Relaxed structures: F-43m TbNiSb(100) on I4/mmm Ba2ZrO4(001)

4 cells of TbNiSb(100) on 5 of Ba2ZrO4(001), with [01-1] along [2-10]; the film is strained by +4.7% and +4.7% in the plane and −1.8% along its normal. The learned potential PET-MAD placed the film on the substrate, for up to three pairs of terminations. DFT then relaxed up to 6 Å on each side of the interface, with the rest of the substrate held and the rest of the film rigid, and the same atoms of each slab alone.

The interface (30 Ba, 28 Ni, 60 O, 28 Sb, 28 Tb and 15 Zr atoms), relaxed in r2SCAN+rVV10:
189
Lattice="4.1816 8.3632 0 -8.3632 4.1816 0 0 0 53.76" pbc="T T F"
O -4.193 4.186 6.778
O -0.012 4.186 6.778
O -4.193 8.367 6.778
O -0.012 8.367 6.778
O 4.17 8.367 6.778
Ba -2.087 2.093 6.896
Ba -6.269 6.275 6.896
Ba -2.087 6.275 6.896
Ba 2.094 6.275 6.896
Ba -2.087 10.457 6.896
Zr -0.003 0.002 8.842
O -4.188 2.093 8.848
O -0.007 2.093 8.848
O -6.277 4.179 8.846
Zr -4.185 4.184 8.842
O -2.095 4.179 8.846
Zr -0.003 4.184 8.842
O 2.086 4.179 8.846
O -4.188 6.275 8.848
O -0.007 6.275 8.848
Zr -4.185 8.366 8.842
O -2.095 8.36 8.846
Zr -0.003 8.366 8.842
O 2.086 8.36 8.846
O -4.188 10.457 8.848
Ba -2.094 2.091 10.851
Ba -6.276 6.273 10.851
Ba -2.094 6.273 10.851
Ba 2.088 6.273 10.851
Ba -2.094 10.454 10.851
O -0.005 0.008 10.993
O -4.187 4.19 10.993
O -0.005 4.19 10.993
O -4.187 8.371 10.993
O -0.005 8.371 10.993
O -2.091 2.091 13.456
O -6.272 6.272 13.456
O -2.091 6.272 13.456
O 2.091 6.272 13.456
O -2.091 10.454 13.456
Ba 0 0 13.592
Ba -4.182 4.182 13.592
Ba 0 4.182 13.592
Ba -4.182 8.363 13.592
Ba 0 8.363 13.592
O -4.182 2.091 15.574
Zr -2.091 2.091 15.574
O 0 2.091 15.574
O -6.272 4.182 15.574
O -2.091 4.182 15.574
O 2.091 4.182 15.574
Zr -6.272 6.272 15.574
O -4.182 6.272 15.574
Zr -2.091 6.272 15.574
O 0 6.272 15.574
Zr 2.091 6.272 15.574
O -2.091 8.363 15.574
O 2.091 8.363 15.574
O -4.182 10.454 15.574
Zr -2.091 10.454 15.574
Ba 0 0 17.557
Ba -4.182 4.182 17.557
Ba 0 4.182 17.557
Ba -4.182 8.363 17.557
Ba 0 8.363 17.557
O -2.091 2.091 17.693
O -6.272 6.272 17.693
O -2.091 6.272 17.693
O 2.091 6.272 17.693
O -2.091 10.454 17.693
O -4.177 4.19 20.139
O 0.105 4.269 20.106
O 4.078 8.305 20.103
Ba -2.12 2.064 20.304
Ba -6.255 6.303 20.299
Ba -2.079 6.288 20.316
Ba 2.079 6.292 20.326
O -4.138 8.373 20.29
O -0.047 8.382 20.29
Ba -2.084 10.447 20.316
O -0.005 2.103 22.077
O -6.255 4.173 22.092
O -2.112 4.203 22.116
Zr -8.347 4.197 22.236
Zr -0.018 4.18 22.239
Zr -4.187 4.185 22.251
O 0.005 6.275 22.281
Zr -4.165 8.408 22.349
O -4.198 10.47 22.3
O -4.193 6.318 22.396
Zr -0.016 8.342 22.391
O -6.254 8.364 22.422
O 2.077 8.382 22.415
O 0.011 10.434 22.409
O -2.098 8.376 22.485
O -0.246 4.026 24.235
O -8.094 4.405 24.218
Ba -1.953 1.987 24.299
O -4.207 4.218 24.319
Ba -2.111 6.103 24.264
Ba -6.369 6.381 24.285
Ba -2.107 10.633 24.31
Ba 2.077 6.248 24.358
O 0.01 8.027 24.654
O -4.183 8.788 24.784
Ni -4.136 4.187 26.186
Tb -0.191 7.76 26.911
Tb -4.131 9.067 27.059
Sb 1.197 4.055 27.434
Sb 3.153 8.274 27.427
Sb -3.075 6.15 27.512
Sb -0.968 10.593 27.538
Tb -6.281 5.163 27.625
Tb -1.942 3.158 27.678
Ni 1.562 6.462 28.275
Ni -0.791 5.497 28.73
Ni 1.082 9.351 29.007
Ni -3.081 11.386 29.01
Ni -5.126 7.215 29.053
Tb 1.095 4.138 30.537
Sb 0.105 7.274 30.452
Tb 3.199 8.233 30.548
Sb -4.116 9.297 30.458
Sb -2.058 2.962 30.629
Sb -6.201 5.153 30.606
Tb -2.997 6.183 30.571
Tb -1.026 10.346 30.589
Ni 0.061 1.994 32.103
Ni -4.12 4.085 32.103
Ni 2.152 6.176 32.103
Ni -2.029 8.267 32.103
Tb -2.029 3.04 33.654
Sb 1.107 4.085 33.654
Tb -6.211 5.131 33.654
Sb -3.075 6.176 33.654
Tb 0.061 7.221 33.654
Sb 3.198 8.267 33.654
Tb -4.12 9.312 33.654
Sb -0.984 10.358 33.654
Ni -0.984 5.131 35.204
Ni -5.166 7.221 35.204
Ni 1.107 9.312 35.204
Ni -3.075 11.403 35.204
Sb -2.029 3.04 36.754
Tb 1.107 4.085 36.754
Sb -6.211 5.131 36.754
Tb -3.075 6.176 36.754
Sb 0.061 7.221 36.754
Tb 3.198 8.267 36.754
Sb -4.12 9.312 36.754
Tb -0.984 10.358 36.754
Ni 0.061 1.994 38.305
Ni -4.12 4.085 38.305
Ni 2.152 6.176 38.305
Ni -2.029 8.267 38.305
Tb -2.029 3.04 39.855
Sb 1.107 4.085 39.855
Tb -6.211 5.131 39.855
Sb -3.075 6.176 39.855
Tb 0.061 7.221 39.855
Sb 3.198 8.267 39.855
Tb -4.12 9.312 39.855
Sb -0.984 10.358 39.855
Ni -0.984 5.131 41.405
Ni -5.166 7.221 41.405
Ni 1.107 9.312 41.405
Ni -3.075 11.403 41.405
Sb -2.031 3.028 42.942
Sb -6.202 5.143 42.941
Sb 0.071 7.234 42.941
Sb -4.122 9.3 42.942
Tb 1.1 4.093 42.953
Tb -3.063 6.172 42.953
Tb 3.209 8.263 42.953
Tb -0.991 10.365 42.953
Ni 0.063 1.998 44.48
Ni -4.118 4.089 44.482
Ni 2.154 6.18 44.482
Ni -2.028 8.27 44.48
Tb -2.072 2.95 46.002
Tb -6.158 5.233 45.998
Tb 0.114 7.324 45.998
Tb -4.162 9.223 46.002
Sb 1.103 4.096 46.085
Sb -3.061 6.178 46.084
Sb 3.211 8.269 46.084
Sb -0.988 10.369 46.085
Ni -0.982 5.135 46.973
Ni -3.073 11.407 46.973

The strained slab of F-43m TbNiSb(100) alone (28 Ni, 28 Sb and 28 Tb atoms), relaxed in r2SCAN+rVV10:
84
Lattice="4.1816 8.3632 0 -8.3632 4.1816 0 0 0 33.6" pbc="T T F"
Ni -4.151 4.194 6.676
Sb -3.137 6.304 7.442
Tb -0.21 7.45 7.354
Sb -1.049 10.479 7.442
Tb -1.946 3.092 7.53
Sb 1.124 4.242 7.479
Sb 3.159 8.309 7.479
Tb -4.172 9.432 7.509
Tb -6.356 5.297 7.552
Ni 1.672 6.511 8.669
Ni -0.977 5.303 9.025
Ni 1.047 9.35 9.023
Ni -5.158 7.334 9.075
Ni -3.086 11.478 9.075
Sb -2.049 3.144 10.58
Tb 1.083 4.174 10.592
Sb -6.216 5.227 10.595
Tb -3.081 6.282 10.578
Sb 0.035 7.328 10.565
Tb 3.187 8.384 10.592
Sb -4.141 9.417 10.575
Tb -0.997 10.449 10.578
Ni 0.045 2.097 12.129
Ni -4.137 4.188 12.129
Ni 2.135 6.279 12.129
Ni -2.046 8.37 12.129
Tb -2.046 3.143 13.679
Sb 1.09 4.188 13.679
Tb -6.228 5.234 13.679
Sb -3.092 6.279 13.679
Tb 0.045 7.324 13.679
Sb 3.181 8.37 13.679
Tb -4.137 9.415 13.679
Sb -1.001 10.46 13.679
Ni -1.001 5.234 15.229
Ni -5.182 7.324 15.229
Ni 1.09 9.415 15.229
Ni -3.091 11.506 15.229
Sb -2.046 3.143 16.78
Tb 1.09 4.188 16.78
Sb -6.228 5.234 16.78
Tb -3.092 6.279 16.78
Sb 0.045 7.324 16.78
Tb 3.181 8.37 16.78
Sb -4.137 9.415 16.78
Tb -1.001 10.46 16.78
Ni 0.045 2.097 18.33
Ni -4.137 4.188 18.33
Ni 2.135 6.279 18.33
Ni -2.046 8.37 18.33
Tb -2.046 3.143 19.88
Sb 1.09 4.188 19.88
Tb -6.228 5.234 19.88
Sb -3.092 6.279 19.88
Tb 0.045 7.324 19.88
Sb 3.181 8.37 19.88
Tb -4.137 9.415 19.88
Sb -1.001 10.46 19.88
Ni -1.001 5.234 21.431
Ni -5.182 7.324 21.431
Ni 1.09 9.415 21.431
Ni -3.091 11.506 21.431
Sb -2.047 3.131 22.967
Tb 1.083 4.195 22.978
Sb -6.219 5.246 22.966
Tb -3.08 6.275 22.978
Sb 0.054 7.337 22.966
Tb 3.193 8.366 22.978
Sb -4.138 9.403 22.967
Tb -1.008 10.468 22.978
Ni 0.046 2.101 24.506
Ni -4.135 4.192 24.508
Ni 2.138 6.283 24.508
Ni -2.045 8.373 24.506
Tb -2.088 3.053 26.028
Tb -6.175 5.336 26.024
Tb 0.098 7.427 26.024
Tb -4.179 9.326 26.028
Sb 1.086 4.199 26.111
Sb -3.078 6.281 26.109
Sb 3.195 8.372 26.109
Sb -1.005 10.472 26.111
Ni -0.999 5.238 26.999
Ni -3.089 11.51 26.999
